Relaxed structures from a DFT study of O on Te's site beside a vacancy of Te across the layer in free-standing monolayer 2H-MoTe2

They can include metastable forms and reference structures, such as a clean host or a free molecule. Learned potentials proposed many of the starting structures, and made any amorphous part.

A slab (Mo36OTe70, charge -1, net moment 1 μB), relaxed in HSE06:
107
Lattice="21.0747 0 0 -10.5374 18.2512 0 0 0 20" pbc="T T F"
Te 17.529 2.002 8.139
Te 7.028 2.025 8.199
Te 10.532 2.02 8.221
Te 14.027 2.014 8.201
Te 3.477 2.05 8.229
Te -1.715 5.009 8.195
Te 1.738 5 8.233
Te 15.824 5.04 8.239
Te 5.286 5.064 8.221
Te 8.791 5.068 8.216
Te 12.3 5.065 8.212
Te -3.499 8.082 8.218
Te 0.005 8.108 8.201
Te 3.51 8.087 8.22
Te 7.031 8.117 8.215
Te 10.545 8.117 8.223
Te 14.06 8.105 8.216
Te -1.759 11.144 8.217
Te 1.758 11.145 8.216
Te -5.27 11.151 8.224
Te 5.275 11.157 8.226
Te 8.787 11.168 8.212
Te 12.295 11.165 8.213
Te -7.036 14.215 8.214
Te -3.52 14.194 8.211
Te -0.006 14.188 8.221
Te 3.51 14.192 8.21
Te 7.038 14.22 8.211
Te 10.535 14.235 8.238
Te -5.291 17.249 8.229
Te -1.768 17.233 8.216
Te 1.746 17.227 8.21
Te 5.275 17.24 8.241
Te -8.814 17.299 8.173
Te 8.814 17.321 8.184
Mo 3.463 0.01 10
Mo 7.021 0.015 10.001
Mo 14.02 0.004 10.001
Mo 17.596 0.034 9.999
Mo 0.016 0.053 9.998
O -0.026 2.145 10.002
Mo 1.679 2.953 10
Mo 5.297 3.032 10.001
Mo 8.771 3.035 10.001
Mo 12.291 3.039 10.001
Mo 15.785 2.979 10
Mo 19.157 2.975 10
Mo -3.478 6.057 10.001
Mo 0.013 6.111 10.001
Mo 3.528 6.055 10.001
Mo 7.041 6.089 10.001
Mo 10.547 6.079 10.001
Mo 14.048 6.076 10.001
Mo -5.257 9.112 10.001
Mo -1.749 9.115 10.001
Mo 1.755 9.116 10.002
Mo 5.269 9.116 10.002
Mo 8.782 9.139 10.001
Mo 12.306 9.135 10.001
Mo -7.033 12.183 10.001
Mo -3.51 12.171 10.002
Mo -0.001 12.156 10.002
Mo 3.507 12.171 10.002
Mo 7.041 12.188 10.001
Mo 10.54 12.176 10.001
Mo -5.273 15.206 10.001
Mo -1.769 15.205 10.002
Mo 1.756 15.205 10.002
Mo 5.266 15.189 10.001
Mo -8.77 15.267 10
Mo 8.767 15.275 10
Mo -0.006 18.236 10.002
Te 3.476 2.05 11.771
Te 7.027 2.025 11.803
Te 10.532 2.02 11.781
Te 14.028 2.014 11.801
Te -1.716 5.008 11.806
Te 1.737 4.999 11.768
Te 15.824 5.039 11.762
Te 5.286 5.064 11.781
Te 8.791 5.068 11.787
Te 12.3 5.065 11.791
Te -3.499 8.082 11.785
Te 0.005 8.107 11.802
Te 3.51 8.086 11.783
Te 7.031 8.117 11.788
Te 10.545 8.117 11.78
Te 14.06 8.105 11.786
Te -1.759 11.144 11.786
Te 1.759 11.145 11.787
Te -5.27 11.151 11.779
Te 5.275 11.157 11.777
Te 8.787 11.168 11.79
Te 12.295 11.165 11.789
Te -7.037 14.216 11.787
Te -3.521 14.194 11.792
Te -0.006 14.188 11.782
Te 3.511 14.192 11.793
Te 7.038 14.221 11.79
Te 10.534 14.236 11.762
Te -5.292 17.25 11.773
Te -1.768 17.233 11.787
Te 1.747 17.227 11.793
Te 5.276 17.24 11.759
Te -8.815 17.299 11.825
Te 8.815 17.321 11.814
Te 17.529 2.001 11.861

A slab (Mo36OTe70, charge -2), relaxed in r2SCAN+rVV10:
107
Lattice="21.2375 0 0 -10.6187 18.3922 0 0 0 20" pbc="T T F"
Te 17.656 1.922 8.118
Te 8.72 17.398 8.115
Te 10.623 2.037 8.215
Te 14.151 2.021 8.218
Te 3.57 2.11 8.171
Te 7.105 2.051 8.206
Te 1.84 5.106 8.173
Te 5.353 5.136 8.238
Te 8.889 5.122 8.216
Te 12.429 5.105 8.215
Te 16.004 5.052 8.227
Te -3.492 8.076 8.228
Te 0.017 8.109 8.215
Te 3.556 8.194 8.208
Te 7.109 8.203 8.215
Te 10.653 8.194 8.22
Te 14.198 8.158 8.228
Te -5.316 11.235 8.229
Te -1.786 11.197 8.228
Te 1.748 11.217 8.213
Te 5.303 11.247 8.214
Te 8.864 11.276 8.211
Te 12.394 11.28 8.225
Te -3.584 14.312 8.225
Te -0.042 14.281 8.215
Te 3.489 14.275 8.205
Te 7.053 14.311 8.214
Te -7.141 14.396 8.221
Te 10.606 14.401 8.219
Te 1.718 17.344 8.206
Te 5.209 17.314 8.194
Te -5.358 17.42 8.21
Te -1.8 17.364 8.211
Te -1.617 4.766 8.327
Te -9.073 17.678 8.322
Mo 7.072 0.009 10.004
Mo 3.563 0.154 10.002
Mo 20.655 0.268 9.999
O 0.256 2.191 10
Mo 19.408 2.428 10.001
Mo 15.959 2.992 10.005
Mo 1.902 3.143 10.003
Mo 5.359 3.065 10.004
Mo 8.869 3.072 10.006
Mo 12.394 3.059 10.006
Mo -3.455 6.013 10.009
Mo 0.144 6.076 10.007
Mo 10.664 6.141 10.008
Mo 14.209 6.095 10.009
Mo 3.563 6.176 10.006
Mo 7.137 6.165 10.006
Mo -1.753 9.136 10.01
Mo -5.265 9.165 10.011
Mo 1.773 9.187 10.008
Mo 5.324 9.212 10.006
Mo 8.88 9.231 10.006
Mo 12.419 9.215 10.008
Mo -0.017 12.24 10.008
Mo 3.514 12.248 10.005
Mo -7.085 12.317 10.007
Mo -3.55 12.257 10.009
Mo 7.076 12.27 10.003
Mo 10.613 12.325 10.003
Mo -1.798 15.324 10.006
Mo 1.728 15.304 10.005
Mo 5.249 15.296 10.001
Mo -5.354 15.373 10.005
Mo 8.8 15.391 9.999
Mo -8.91 15.461 10.001
Mo 6.964 18.326 10
Mo -0.025 18.378 10.005
Mo 3.482 18.357 10.003
Te -1.615 4.759 11.683
Te -9.075 17.679 11.678
Te 7.103 2.05 11.804
Te 10.622 2.036 11.796
Te 14.153 2.018 11.791
Te 3.569 2.108 11.834
Te 16.005 5.048 11.79
Te 1.841 5.102 11.837
Te 5.353 5.134 11.773
Te 8.888 5.121 11.797
Te 12.428 5.103 11.801
Te -3.491 8.074 11.794
Te 0.019 8.107 11.802
Te 3.558 8.194 11.805
Te 7.109 8.204 11.796
Te 10.651 8.195 11.795
Te 14.196 8.158 11.791
Te -5.318 11.238 11.789
Te -1.785 11.199 11.792
Te 1.751 11.218 11.802
Te 5.305 11.249 11.795
Te 8.863 11.279 11.796
Te 12.391 11.284 11.788
Te -3.586 14.316 11.789
Te -0.04 14.284 11.799
Te 3.492 14.277 11.802
Te 7.055 14.313 11.787
Te -7.144 14.4 11.787
Te 10.604 14.403 11.782
Te 1.72 17.344 11.802
Te 5.211 17.314 11.808
Te -5.36 17.422 11.796
Te -1.8 17.366 11.8
Te 17.659 1.918 11.885
Te 8.721 17.398 11.883

A slab (Mo36OTe70, charge -2), relaxed in r2SCAN+rVV10:
107
Lattice="21.2375 0 0 -10.6187 18.3922 0 0 0 20" pbc="T T F"
Te 10.614 2.044 8.216
Te 14.201 2.04 8.218
Te 17.794 1.999 8.16
Te 3.388 2.08 8.237
Te 7.022 2.052 8.229
Te 5.287 5.096 8.215
Te 8.841 5.105 8.214
Te 12.406 5.102 8.206
Te 15.981 5.079 8.204
Te -3.504 8.115 8.21
Te 0.006 8.111 8.211
Te 3.517 8.12 8.227
Te 7.07 8.171 8.214
Te 10.623 8.179 8.205
Te 14.179 8.167 8.205
Te -5.306 11.242 8.204
Te -1.767 11.218 8.21
Te 1.767 11.215 8.215
Te 5.307 11.237 8.214
Te 8.851 11.264 8.206
Te 12.392 11.266 8.204
Te -3.554 14.317 8.21
Te -0.007 14.3 8.211
Te 3.537 14.303 8.212
Te 7.096 14.349 8.215
Te -7.109 14.367 8.209
Te 10.621 14.375 8.204
Te -5.356 17.406 8.212
Te -1.791 17.38 8.215
Te 1.767 17.371 8.213
Te 5.322 17.379 8.21
Te 8.863 17.493 8.169
Te -1.68 4.888 8.281
Te 1.729 4.942 8.25
Te -8.982 17.562 8.272
Mo 7.05 -0.001 10.008
Mo 10.612 -0.001 10.003
Mo 17.706 0.017 10.005
Mo 3.526 0.068 10.017
Mo -0.163 0.392 9.972
Mo -1.551 2.72 9.987
Mo 16.002 3.045 9.996
Mo 5.244 3.084 10.021
Mo 8.833 3.063 10.005
Mo 12.405 3.061 9.998
Mo -3.495 6.067 10.007
Mo 0.046 6.08 10.016
Mo 3.525 6.065 10.021
Mo 7.068 6.124 10.007
Mo 10.626 6.131 9.996
Mo 14.187 6.114 9.992
Mo -5.282 9.183 9.99
Mo -1.753 9.164 9.999
Mo 1.753 9.168 10.007
Mo 5.297 9.185 10.004
Mo 8.852 9.206 9.995
Mo 12.399 9.205 9.99
Mo -7.076 12.293 9.99
Mo -3.54 12.26 9.994
Mo -0.001 12.253 10
Mo 3.534 12.257 10.002
Mo 7.082 12.284 9.996
Mo 10.62 12.301 9.99
Mo -1.776 15.329 10.001
Mo 1.764 15.324 10.003
Mo 5.304 15.338 10.002
Mo -8.875 15.404 10.006
Mo -5.325 15.356 9.999
Mo 8.866 15.407 9.994
Mo 3.546 18.384 10.002
Mo 1.551 2.917 10.087
O 0.022 2.066 11.114
Te 10.62 2.046 11.788
Te 14.201 2.046 11.781
Te 17.804 2.041 11.81
Te 3.443 2.06 11.84
Te 7.04 2.051 11.791
Te -1.7 4.931 11.76
Te 1.733 5.009 11.835
Te 5.296 5.101 11.82
Te 8.85 5.109 11.791
Te 12.409 5.107 11.784
Te 15.97 5.08 11.787
Te -3.512 8.125 11.785
Te -0.002 8.122 11.805
Te 3.525 8.136 11.792
Te 7.078 8.178 11.789
Te 10.628 8.183 11.782
Te 14.179 8.169 11.775
Te -5.31 11.24 11.777
Te -1.773 11.219 11.784
Te 1.765 11.221 11.792
Te 5.312 11.241 11.786
Te 8.857 11.265 11.782
Te 12.392 11.266 11.774
Te -3.556 14.31 11.785
Te -0.008 14.299 11.792
Te 3.539 14.304 11.793
Te 7.103 14.347 11.78
Te -7.107 14.355 11.785
Te 10.615 14.365 11.783
Te -5.351 17.392 11.806
Te -1.786 17.375 11.793
Te 1.769 17.371 11.794
Te 5.324 17.379 11.798
Te -8.963 17.523 11.758
Te 8.906 17.479 11.795

A slab (Mo36OTe70, charge -2, net moment 2 μB), relaxed in r2SCAN+rVV10:
107
Lattice="21.2375 0 0 -10.6187 18.3922 0 0 0 20" pbc="T T F"
Te 7.025 2.046 8.215
Te 10.62 2.044 8.204
Te 14.215 2.046 8.215
Te 3.383 2.053 8.224
Te 17.858 2.054 8.224
Te -1.697 4.968 8.223
Te 1.701 4.967 8.225
Te 5.271 5.086 8.199
Te 8.836 5.102 8.202
Te 12.404 5.102 8.201
Te 15.969 5.087 8.197
Te -3.512 8.127 8.213
Te 0.001 8.134 8.202
Te 3.515 8.127 8.214
Te 7.067 8.166 8.202
Te 10.62 8.175 8.196
Te 14.173 8.167 8.201
Te -5.308 11.241 8.203
Te -1.767 11.229 8.202
Te 1.77 11.229 8.202
Te 5.311 11.241 8.203
Te 8.851 11.257 8.202
Te 12.389 11.257 8.201
Te -3.548 14.313 8.203
Te 0.001 14.307 8.201
Te 3.551 14.313 8.203
Te -7.107 14.354 8.215
Te 7.109 14.353 8.214
Te 10.62 14.353 8.198
Te -5.344 17.392 8.204
Te -1.78 17.377 8.204
Te 1.782 17.377 8.203
Te 5.346 17.392 8.203
Te -8.935 17.505 8.225
Te 8.938 17.504 8.225
Mo 3.513 0.017 10.005
Mo 10.62 -0.001 9.992
Mo 17.727 0.017 10.004
Mo 0.001 0.295 10.017
Mo -1.515 2.92 10.017
Mo 1.518 2.919 10.017
Mo 5.238 3.07 10.001
Mo 8.833 3.06 9.991
Mo 12.407 3.06 9.991
Mo 16.002 3.07 9.999
Mo -3.505 6.067 9.998
Mo 0.001 6.099 10.003
Mo 3.508 6.068 10
Mo 7.056 6.117 9.991
Mo 10.62 6.129 9.988
Mo 14.184 6.117 9.99
Mo -5.294 9.186 9.989
Mo -1.752 9.182 9.994
Mo 1.754 9.183 9.994
Mo 5.297 9.186 9.99
Mo 8.848 9.198 9.987
Mo 12.392 9.199 9.987
Mo -7.081 12.28 9.99
Mo -3.537 12.263 9.991
Mo 0.002 12.261 9.992
Mo 3.539 12.263 9.991
Mo 7.083 12.281 9.99
Mo 10.62 12.291 9.99
Mo -5.312 15.35 9.996
Mo -1.77 15.328 9.993
Mo 1.772 15.329 9.992
Mo 5.315 15.35 9.995
Mo -8.887 15.389 10
Mo 8.889 15.389 10
Mo -3.56 18.386 9.996
Mo 3.562 18.386 9.995
O 0 2.045 11.067
Te 7.034 2.047 11.776
Te 10.62 2.045 11.778
Te 14.207 2.047 11.775
Te 3.417 2.051 11.804
Te 17.823 2.051 11.802
Te -1.713 5.001 11.802
Te 1.714 5 11.802
Te 5.278 5.092 11.794
Te 8.839 5.105 11.777
Te 12.402 5.104 11.777
Te 15.962 5.092 11.792
Te -3.517 8.134 11.774
Te 0.001 8.142 11.793
Te 3.519 8.134 11.775
Te 7.07 8.169 11.777
Te 10.62 8.176 11.777
Te 14.171 8.168 11.776
Te -5.309 11.24 11.777
Te -1.768 11.231 11.781
Te 1.771 11.232 11.781
Te 5.311 11.24 11.777
Te 8.851 11.254 11.776
Te 12.389 11.253 11.777
Te -7.103 14.345 11.775
Te -3.546 14.31 11.782
Te 0.001 14.306 11.783
Te 3.549 14.311 11.782
Te 7.105 14.345 11.776
Te 10.62 14.343 11.793
Te -5.337 17.388 11.795
Te -1.776 17.375 11.783
Te 1.779 17.375 11.783
Te 5.34 17.388 11.794
Te -8.915 17.475 11.803
Te 8.917 17.475 11.803

A slab (Mo36OTe70, charge -2), relaxed in HSE06:
107
Lattice="21.0747 0 0 -10.5374 18.2512 0 0 0 20" pbc="T T F"
Te 17.518 1.9 8.121
Te 8.648 17.263 8.122
Te 7.057 2.034 8.207
Te 10.545 2.022 8.215
Te 14.045 2.004 8.221
Te 3.555 2.094 8.181
Te 15.881 5.013 8.221
Te 1.834 5.07 8.182
Te 5.323 5.101 8.237
Te 8.826 5.084 8.214
Te 12.335 5.066 8.211
Te -3.465 8.015 8.221
Te 0.019 8.05 8.21
Te 3.534 8.135 8.207
Te 7.06 8.144 8.215
Te 10.572 8.133 8.217
Te 14.087 8.097 8.223
Te -1.77 11.112 8.223
Te 1.738 11.133 8.21
Te -5.276 11.15 8.224
Te 5.267 11.163 8.216
Te 8.798 11.193 8.213
Te 12.299 11.196 8.224
Te -3.555 14.204 8.224
Te -0.039 14.173 8.213
Te 3.464 14.165 8.208
Te 7.002 14.204 8.222
Te -7.085 14.286 8.223
Te 10.526 14.29 8.223
Te -1.783 17.231 8.211
Te 1.706 17.211 8.208
Te 5.165 17.177 8.198
Te -5.312 17.285 8.211
Te -1.606 4.726 8.333
Te -9.003 17.541 8.336
Mo 7.023 0.007 9.999
Mo 3.546 0.151 10
Mo 20.482 0.262 10
O 0.25 2.171 10
Mo 19.25 2.4 9.999
Mo 5.33 3.048 9.999
Mo 8.807 3.05 9.999
Mo 12.301 3.039 9.998
Mo 15.837 2.975 9.999
Mo 1.887 3.115 10
Mo -3.439 5.97 9.998
Mo 0.145 6.036 9.998
Mo 14.101 6.049 9.997
Mo 3.548 6.133 9.999
Mo 7.091 6.122 9.998
Mo 10.587 6.095 9.998
Mo -5.227 9.096 9.997
Mo -1.739 9.066 9.997
Mo 1.761 9.12 9.998
Mo 5.287 9.143 9.999
Mo 12.324 9.144 9.998
Mo 8.815 9.163 9.999
Mo -0.015 12.147 9.998
Mo -7.03 12.22 9.998
Mo -3.523 12.161 9.998
Mo 3.488 12.154 9.999
Mo 7.025 12.176 10
Mo 10.532 12.23 9.999
Mo -1.781 15.206 9.998
Mo 1.716 15.186 9.999
Mo 5.206 15.177 10
Mo -8.843 15.331 10
Mo -5.311 15.253 9.999
Mo 8.738 15.27 10.001
Mo -0.024 18.237 9.999
Mo 3.454 18.214 9.999
Mo 6.899 18.179 10
Te -1.607 4.727 11.663
Te -9.003 17.541 11.664
Te 7.058 2.035 11.791
Te 10.545 2.022 11.782
Te 14.045 2.005 11.777
Te 3.556 2.095 11.818
Te 15.881 5.014 11.775
Te 1.834 5.072 11.816
Te 5.323 5.101 11.761
Te 8.827 5.085 11.782
Te 12.335 5.066 11.785
Te -3.466 8.016 11.773
Te 0.019 8.05 11.786
Te 3.533 8.135 11.79
Te 7.06 8.144 11.782
Te 10.573 8.132 11.779
Te 14.088 8.097 11.772
Te -5.275 11.15 11.772
Te -1.77 11.112 11.772
Te 1.737 11.132 11.786
Te 5.266 11.163 11.782
Te 8.798 11.192 11.786
Te 12.299 11.195 11.773
Te -3.555 14.203 11.773
Te -0.04 14.172 11.784
Te 3.463 14.164 11.791
Te 7.002 14.203 11.778
Te -7.084 14.285 11.775
Te 10.526 14.289 11.777
Te -1.783 17.231 11.787
Te 1.705 17.21 11.79
Te 5.164 17.177 11.801
Te -5.311 17.284 11.788
Te 17.518 1.901 11.878
Te 8.648 17.263 11.879

A slab (Mo36OTe70, charge -2, net moment 2 μB), relaxed in HSE06:
107
Lattice="21.0747 0 0 -10.5374 18.2512 0 0 0 20" pbc="T T F"
Te 3.362 2.036 8.237
Te 6.973 2.03 8.222
Te 10.538 2.028 8.21
Te 14.102 2.03 8.221
Te 17.714 2.035 8.236
Te -1.687 4.936 8.236
Te 1.69 4.935 8.238
Te 5.234 5.049 8.205
Te 15.842 5.049 8.204
Te 8.769 5.063 8.21
Te 12.306 5.063 8.209
Te -3.488 8.066 8.22
Te 0.001 8.079 8.205
Te 3.489 8.066 8.221
Te 7.013 8.104 8.21
Te 10.538 8.111 8.205
Te 14.062 8.104 8.209
Te -1.755 11.143 8.209
Te 1.756 11.143 8.21
Te -5.269 11.153 8.21
Te 5.27 11.153 8.21
Te 8.782 11.167 8.21
Te 12.294 11.167 8.209
Te -7.053 14.239 8.221
Te -3.521 14.201 8.21
Te 0 14.196 8.206
Te 3.522 14.201 8.21
Te 7.053 14.239 8.221
Te 10.538 14.236 8.205
Te -1.765 17.242 8.21
Te 1.766 17.242 8.21
Te -5.296 17.253 8.206
Te 5.297 17.253 8.206
Te -8.863 17.364 8.238
Te 8.865 17.363 8.237
Mo 3.5 0.007 10.005
Mo 10.538 0 9.991
Mo 17.576 0.007 10.004
Mo 0 0.284 10.026
Mo -1.51 2.9 10.023
Mo 1.51 2.899 10.025
Mo 8.767 3.036 9.991
Mo 12.309 3.036 9.991
Mo 15.87 3.049 9.999
Mo 5.205 3.05 10
Mo 3.489 6.026 10
Mo 17.588 6.025 9.999
Mo 0 6.069 10.003
Mo 7.004 6.071 9.992
Mo 10.538 6.082 9.989
Mo 14.072 6.071 9.991
Mo -5.256 9.116 9.99
Mo -1.74 9.113 9.994
Mo 1.741 9.112 9.994
Mo 5.256 9.116 9.991
Mo 8.78 9.126 9.989
Mo 12.296 9.126 9.989
Mo -7.027 12.183 9.991
Mo -3.512 12.167 9.991
Mo 0 12.167 9.991
Mo 3.513 12.167 9.991
Mo 7.027 12.183 9.991
Mo 10.538 12.192 9.991
Mo -5.272 15.229 9.995
Mo -1.756 15.209 9.992
Mo 1.757 15.209 9.992
Mo 5.273 15.229 9.995
Mo 8.82 15.259 10
Mo 12.255 15.26 10
Mo -3.531 18.243 9.995
Mo 3.532 18.243 9.994
O 0.001 2.028 11.066
Te 3.401 2.031 11.795
Te 6.982 2.03 11.768
Te 10.538 2.029 11.771
Te 14.093 2.03 11.768
Te 17.675 2.031 11.795
Te -1.703 4.972 11.794
Te 1.704 4.972 11.795
Te 5.241 5.054 11.787
Te 8.772 5.064 11.771
Te 12.304 5.064 11.77
Te 15.835 5.054 11.786
Te -3.492 8.074 11.768
Te 0 8.088 11.79
Te 3.493 8.074 11.769
Te 7.016 8.106 11.77
Te 10.538 8.111 11.772
Te 14.06 8.105 11.77
Te -1.756 11.146 11.774
Te 1.756 11.146 11.774
Te -5.269 11.153 11.771
Te 5.27 11.153 11.771
Te 8.782 11.165 11.77
Te 12.294 11.164 11.77
Te -7.048 14.231 11.768
Te -3.518 14.199 11.774
Te 0 14.195 11.776
Te 3.519 14.199 11.774
Te 7.048 14.231 11.769
Te 10.538 14.227 11.787
Te -5.289 17.249 11.791
Te -1.762 17.241 11.775
Te 1.763 17.241 11.774
Te 5.29 17.249 11.79
Te -8.84 17.331 11.796
Te 8.84 17.331 11.796

A slab (Mo36OTe70, charge -2), relaxed in HSE06:
107
Lattice="21.0747 0 0 -10.5374 18.2512 0 0 0 20" pbc="T T F"
Te 6.969 2.036 8.233
Te 10.534 2.027 8.214
Te 14.093 2.024 8.221
Te 17.659 1.978 8.168
Te 3.364 2.061 8.245
Te 15.853 5.041 8.197
Te 5.247 5.057 8.214
Te 8.773 5.065 8.213
Te 12.308 5.061 8.203
Te -3.479 8.053 8.208
Te 0.007 8.051 8.208
Te 3.491 8.055 8.231
Te 7.016 8.107 8.213
Te 10.54 8.115 8.2
Te 14.067 8.103 8.202
Te -1.753 11.132 8.21
Te 1.754 11.128 8.215
Te -5.267 11.155 8.2
Te 5.266 11.15 8.213
Te 8.781 11.175 8.203
Te 12.294 11.178 8.201
Te -3.527 14.206 8.21
Te -0.006 14.19 8.21
Te 3.511 14.193 8.214
Te 7.043 14.239 8.219
Te -7.056 14.256 8.209
Te 10.538 14.26 8.197
Te -1.775 17.245 8.216
Te 1.754 17.237 8.214
Te 5.277 17.243 8.211
Te -5.31 17.27 8.209
Te 8.789 17.36 8.174
Te -1.671 4.856 8.284
Te 1.716 4.896 8.266
Te -8.911 17.428 8.282
Mo 10.531 -0.001 9.996
Mo 17.559 0.008 10.005
Mo 3.513 0.06 10.014
Mo -0.172 0.383 9.974
Mo -1.545 2.704 9.987
Mo 8.77 3.04 9.997
Mo 12.308 3.038 9.99
Mo 15.877 3.032 9.99
Mo 5.207 3.065 10.016
Mo 0.04 6.041 10.009
Mo 3.505 6.017 10.017
Mo 17.593 6.018 9.996
Mo 7.015 6.077 10
Mo 10.545 6.086 9.987
Mo 14.076 6.065 9.982
Mo -5.246 9.113 9.98
Mo -1.738 9.092 9.99
Mo 1.738 9.098 10
Mo 5.259 9.116 9.996
Mo 8.786 9.135 9.986
Mo 12.3 9.132 9.979
Mo -7.024 12.196 9.98
Mo -3.515 12.164 9.985
Mo -0.001 12.16 9.992
Mo 3.509 12.16 9.995
Mo 7.028 12.185 9.989
Mo 10.534 12.206 9.98
Mo -5.283 15.239 9.991
Mo -1.76 15.209 9.993
Mo 1.749 15.204 9.997
Mo 5.262 15.221 9.997
Mo -8.818 15.276 9.996
Mo 8.806 15.283 9.988
Mo -3.54 18.245 10.002
Mo 3.519 18.24 9.998
Mo 1.543 2.881 10.097
O 0.012 2.044 11.108
Te -1.693 4.903 11.746
Te -8.89 17.383 11.743
Te 3.43 2.038 11.832
Te 6.989 2.034 11.775
Te 10.54 2.03 11.775
Te 14.092 2.032 11.764
Te 17.661 2.027 11.797
Te 1.719 4.976 11.821
Te 15.842 5.046 11.775
Te 5.261 5.064 11.809
Te 8.785 5.07 11.775
Te 12.312 5.068 11.768
Te -3.489 8.063 11.766
Te -0.004 8.063 11.793
Te 3.499 8.075 11.776
Te 7.026 8.115 11.773
Te 10.547 8.12 11.766
Te 14.067 8.106 11.756
Te -1.76 11.133 11.767
Te 1.751 11.135 11.777
Te -5.272 11.152 11.76
Te 5.272 11.154 11.773
Te 8.789 11.175 11.766
Te 12.295 11.177 11.756
Te -7.054 14.242 11.766
Te -3.528 14.198 11.768
Te -0.008 14.188 11.779
Te 3.511 14.191 11.78
Te 7.05 14.235 11.763
Te 10.534 14.247 11.772
Te -1.77 17.239 11.779
Te 1.753 17.236 11.78
Te 5.275 17.241 11.792
Te -5.303 17.253 11.797
Te 8.834 17.338 11.786

A slab (Mo36OTe70, charge -2), relaxed in HSE06:
107
Lattice="21.0747 0 0 -10.5374 18.2512 0 0 0 20" pbc="T T F"
Te 6.967 2.035 8.222
Te 10.534 2.031 8.209
Te 14.101 2.028 8.221
Te 17.679 1.983 8.17
Te 1.687 4.975 8.222
Te 5.235 5.047 8.213
Te 15.865 5.039 8.192
Te 8.77 5.062 8.216
Te 12.313 5.059 8.202
Te -3.469 8.061 8.216
Te 0.007 8.136 8.172
Te 3.484 8.081 8.233
Te 7.011 8.102 8.211
Te 10.542 8.105 8.203
Te 14.076 8.095 8.213
Te -5.264 11.152 8.206
Te -1.756 11.16 8.217
Te 1.758 11.167 8.21
Te 5.268 11.156 8.211
Te 8.782 11.158 8.21
Te 12.298 11.159 8.207
Te -7.053 14.236 8.221
Te -3.528 14.214 8.209
Te -0.004 14.21 8.207
Te 3.517 14.207 8.213
Te 7.048 14.229 8.219
Te 10.538 14.222 8.202
Te 1.761 17.248 8.21
Te 5.29 17.243 8.206
Te -5.316 17.267 8.211
Te -1.776 17.253 8.218
Te 8.826 17.337 8.204
Te -8.894 17.355 8.249
Te 3.327 2.07 8.29
Te -1.633 4.891 8.298
Mo 3.467 0.004 10.01
Mo 6.991 0.007 10
Mo 10.537 0.008 9.994
Mo -0.075 0.266 10.012
Mo -1.51 2.699 9.968
Mo 5.215 3.048 10.016
Mo 8.765 3.031 9.995
Mo 12.307 3.039 9.989
Mo 15.894 3.033 9.987
Mo 3.491 6.032 10
Mo 14.085 6.049 9.984
Mo 17.59 6.021 9.993
Mo 7.005 6.074 9.996
Mo 10.549 6.078 9.988
Mo 0.058 6.188 10.007
Mo -5.236 9.115 9.986
Mo -1.73 9.122 9.994
Mo 1.728 9.148 9.998
Mo 5.262 9.124 9.994
Mo 8.783 9.117 9.989
Mo 12.3 9.119 9.986
Mo -7.024 12.177 9.988
Mo -3.522 12.182 9.99
Mo 0.005 12.189 9.994
Mo 3.516 12.179 9.995
Mo 7.029 12.18 9.992
Mo 10.539 12.182 9.989
Mo -5.28 15.238 9.995
Mo -1.763 15.217 9.994
Mo 1.752 15.22 9.995
Mo 5.273 15.226 9.996
Mo 12.25 15.25 10.002
Mo 8.815 15.252 9.994
Mo 3.532 18.242 9.993
Mo 7.04 18.247 10.001
Mo 1.464 2.962 10.065
O 0.019 1.983 11.085
Te -1.656 4.908 11.71
Te 3.388 2.036 11.802
Te 6.985 2.032 11.784
Te 10.54 2.033 11.775
Te 14.102 2.034 11.758
Te 17.688 2.02 11.792
Te 1.713 5.011 11.809
Te 15.857 5.04 11.779
Te 5.241 5.061 11.794
Te 8.777 5.065 11.769
Te 12.316 5.062 11.771
Te -3.476 8.063 11.766
Te 0.001 8.146 11.83
Te 3.49 8.089 11.762
Te 7.017 8.106 11.775
Te 10.545 8.106 11.772
Te 14.075 8.094 11.757
Te -5.266 11.148 11.77
Te -1.76 11.161 11.768
Te 1.758 11.171 11.782
Te 5.271 11.157 11.776
Te 8.784 11.156 11.769
Te 12.298 11.155 11.768
Te -7.049 14.225 11.767
Te -3.527 14.209 11.777
Te -0.005 14.21 11.782
Te 3.516 14.207 11.778
Te 7.048 14.223 11.769
Te 10.535 14.213 11.784
Te 1.761 17.249 11.778
Te 5.286 17.244 11.789
Te -8.862 17.325 11.793
Te -5.309 17.258 11.792
Te -1.771 17.25 11.773
Te 8.836 17.308 11.789
